Relaxed crystal structures

Sr2CoO2Cl2 (I4/mmm), relaxed in r2SCAN:
{"group": "I4/mmm", "cell": {"a": 4.044, "c": 15.222}, "sites": [["Sr", "4e", 0, 0, 0.3928], ["Co", "2a", 0, 0, 0], ["O", "4c", 0, 0.5, 0], ["Cl", "4e", 0, 0, 0.1795]]}

Sr2CoO2Br2 (I4/mmm), relaxed in r2SCAN:
{"group": "I4/mmm", "cell": {"a": 4.065, "c": 16.951}, "sites": [["Sr", "4e", 0, 0, 0.4042], ["Co", "2a", 0, 0, 0], ["O", "4c", 0, 0.5, 0], ["Br", "4e", 0, 0, 0.1735]]}

TlSr2CoO5 (P4/mmm), relaxed in r2SCAN:
{"group": "P4/mmm", "cell": {"a": 3.713, "c": 8.808}, "sites": [["Tl", "1a", 0, 0, 0], ["Sr", "2h", 0.5, 0.5, 0.2864], ["Co", "1b", 0, 0, 0.5], ["O", "2e", 0, 0.5, 0.5], ["O", "2g", 0, 0, 0.2392], ["O", "1c", 0.5, 0.5, 0]]}

Sr3Bi2Co2O9 (Imm2), relaxed in r2SCAN:
{"group": "Imm2", "cell": {"a": 3.595, "b": 34.083, "c": 3.903}, "sites": [["O", "2a", 0, 0, 0], ["Sr", "2b", 0.5, 0, 0.4999], ["Co", "4d", 0, 0.0562, -0.0001], ["O", "4d", 0.5, 0.0679, 0.0003], ["O", "4d", 0, 0.0615, 0.5], ["Sr", "4d", 0.5, 0.1139, 0.5], ["O", "4d", 0, 0.1394, 0.9876], ["Bi", "4d", 0, 0.198, 0.0614], ["O", "4d", 0.5, 0.1945, 0.3929]]}

Sr7Co2O11 (I4/mmm), relaxed in r2SCAN:
{"group": "I4/mmm", "cell": {"a": 3.714, "c": 40.989}, "sites": [["O", "2a", 0, 0, 0], ["Sr", "2b", 0, 0, 0.5], ["Co", "4e", 0, 0, 0.0483], ["O", "8g", 0, 0.5, 0.0481], ["Sr", "4e", 0, 0, 0.4073], ["O", "4e", 0, 0, 0.0967], ["Sr", "4e", 0, 0, 0.1567], ["O", "4e", 0, 0, 0.3434], ["Sr", "4e", 0, 0, 0.2812], ["O", "4e", 0, 0, 0.2189]]}

Ca4CoO5 (R-3m), relaxed in r2SCAN:
{"group": "R-3m", "cell": {"a": 3.331, "c": 79.83}, "sites": [["O", "3a", 0, 0, 0], ["Co", "6c", 0, 0, 0.3467], ["O", "6c", 0, 0, 0.6938], ["Ca", "6c", 0, 0, 0.0441], ["O", "6c", 0, 0, 0.3949], ["Ca", "6c", 0, 0, 0.7458], ["O", "6c", 0, 0, 0.0966], ["Ca", "6c", 0, 0, 0.4475], ["O", "6c", 0, 0, 0.7983], ["Ca", "6c", 0, 0, 0.1492], ["O", "3b", 0, 0, 0.5]]}

Sr4CoO5 (Cmcm), relaxed in r2SCAN:
{"group": "Cmcm", "cell": {"a": 3.646, "b": 47.48, "c": 3.673}, "sites": [["Co", "4c", 0, 0.022, 0.25], ["O", "4c", 0, 0.9817, 0.25], ["O", "4c", 0, 0.0625, 0.25], ["Sr", "4c", 0, 0.4406, 0.25], ["Sr", "4c", 0, 0.1146, 0.25], ["O", "4c", 0, 0.3859, 0.25], ["O", "4c", 0, 0.1687, 0.25], ["Sr", "4c", 0, 0.3314, 0.25], ["Sr", "4c", 0, 0.2229, 0.25], ["O", "4c", 0, 0.2772, 0.25]]}

Sr7Co2O10 (Immm), relaxed in r2SCAN:
{"group": "Immm", "cell": {"a": 3.669, "b": 3.849, "c": 40.796}, "sites": [["Sr", "2c", 0.5, 0.5, 0], ["Co", "4i", 0, 0, 0.0502], ["O", "4j", 0.5, 0, 0.0399], ["O", "4j", 0, 0.5, 0.044], ["Sr", "4i", 0, 0, 0.4081], ["O", "4i", 0, 0, 0.0975], ["Sr", "4i", 0, 0, 0.1571], ["O", "4i", 0, 0, 0.3439], ["Sr", "4i", 0, 0, 0.2812], ["O", "4i", 0, 0, 0.2191]]}

Sr4CoO5 (Pmmn), relaxed in r2SCAN:
{"group": "Pmmn", "origin": 2, "cell": {"a": 3.601, "b": 3.781, "c": 23.24}, "sites": [["O", "2b", 0.25, 0.75, 0.0203], ["Co", "2a", 0.25, 0.25, 0.0324], ["O", "2a", 0.25, 0.25, 0.1187], ["Sr", "2a", 0.25, 0.25, 0.8878], ["Sr", "2a", 0.25, 0.25, 0.2248], ["O", "2a", 0.25, 0.25, 0.7766], ["O", "2a", 0.25, 0.25, 0.3349], ["Sr", "2a", 0.25, 0.25, 0.6655], ["Sr", "2a", 0.25, 0.25, 0.4449], ["O", "2a", 0.25, 0.25, 0.5552]]}

Ba4CoO5 (Cmcm), relaxed in r2SCAN:
{"group": "Cmcm", "cell": {"a": 3.966, "b": 49.655, "c": 3.905}, "sites": [["Co", "4c", 0, 0.0205, 0.25], ["O", "4c", 0, 0.9835, 0.25], ["O", "4c", 0, 0.0575, 0.25], ["Ba", "4c", 0, 0.446, 0.25], ["Ba", "4c", 0, 0.1112, 0.25], ["O", "4c", 0, 0.3893, 0.25], ["O", "4c", 0, 0.1666, 0.25], ["Ba", "4c", 0, 0.3335, 0.25], ["Ba", "4c", 0, 0.2222, 0.25], ["O", "4c", 0, 0.2779, 0.25]]}

Ca4CoO5 (P3m1), relaxed in r2SCAN:
{"group": "P3m1", "cell": {"a": 3.368, "c": 27.195}, "sites": [["O", "1a", 0, 0, 0], ["Ca", "1b", "1/3", "2/3", 0.0522], ["O", "1c", "2/3", "1/3", 0.1005], ["Ca", "1a", 0, 0, 0.1544], ["O", "1b", "1/3", "2/3", 0.2027], ["Ca", "1c", "2/3", "1/3", 0.2567], ["O", "1a", 0, 0, 0.305], ["Ca", "1b", "1/3", "2/3", 0.359], ["O", "1c", "2/3", "1/3", 0.4072], ["Ca", "1a", 0, 0, 0.4612], ["O", "1b", "1/3", "2/3", 0.5095], ["Ca", "1c", "2/3", "1/3", 0.5634], ["O", "1a", 0, 0, 0.6117], ["Ca", "1b", "1/3", "2/3", 0.6657], ["O", "1c", "2/3", "1/3", 0.714], ["Ca", "1a", 0, 0, 0.7681], ["O", "1b", "1/3", "2/3", 0.8115], ["Co", "1b", "1/3", "2/3", 0.8774], ["O", "1c", "2/3", "1/3", 0.899], ["Co", "1c", "2/3", "1/3", 0.9659]]}

Sr7Co2O10 (Imm2), relaxed in r2SCAN:
{"group": "Imm2", "cell": {"a": 3.652, "b": 3.707, "c": 41.736}, "sites": [["O", "2a", 0, 0, 0], ["Sr", "2a", 0, 0, 0.5099], ["Co", "2a", 0, 0, 0.0578], ["O", "2b", 0, 0.5, 0.055], ["O", "2b", 0, 0.5, 0.5547], ["O", "2a", 0, 0, 0.1072], ["Sr", "2a", 0, 0, 0.6016], ["Sr", "2a", 0, 0, 0.1651], ["O", "2a", 0, 0, 0.6665], ["O", "2a", 0, 0, 0.2284], ["Sr", "2a", 0, 0, 0.7264], ["Co", "2a", 0, 0, 0.9571], ["O", "2b", 0, 0.5, 0.9563], ["O", "2a", 0, 0, 0.9113], ["Sr", "2a", 0, 0, 0.4123], ["Sr", "2a", 0, 0, 0.8497], ["O", "2a", 0, 0, 0.3519], ["O", "2a", 0, 0, 0.79], ["Sr", "2a", 0, 0, 0.2882]]}

Sr7Co2O10 (Imm2), relaxed in r2SCAN:
{"group": "Imm2", "cell": {"a": 3.664, "b": 3.77, "c": 40.493}, "sites": [["Co", "2a", 0, 0, 0], ["O", "2b", 0, 0.5, 0.0003], ["O", "2b", 0, 0.5, 0.5003], ["O", "2a", 0, 0, 0.0503], ["O", "2a", 0, 0, 0.9511], ["Sr", "2a", 0, 0, 0.5438], ["Sr", "2a", 0, 0, 0.4558], ["Co", "2a", 0, 0, 0.6557], ["O", "2b", 0, 0.5, 0.6561], ["O", "2a", 0, 0, 0.6101], ["O", "2a", 0, 0, 0.7021], ["Sr", "2a", 0, 0, 0.1092], ["Sr", "2a", 0, 0, 0.2013], ["Sr", "2a", 0, 0, 0.7654], ["O", "2a", 0, 0, 0.2633], ["Sr", "2a", 0, 0, 0.3285], ["O", "2a", 0, 0, 0.8266], ["Sr", "2a", 0, 0, 0.8915], ["O", "2a", 0, 0, 0.3897]]}
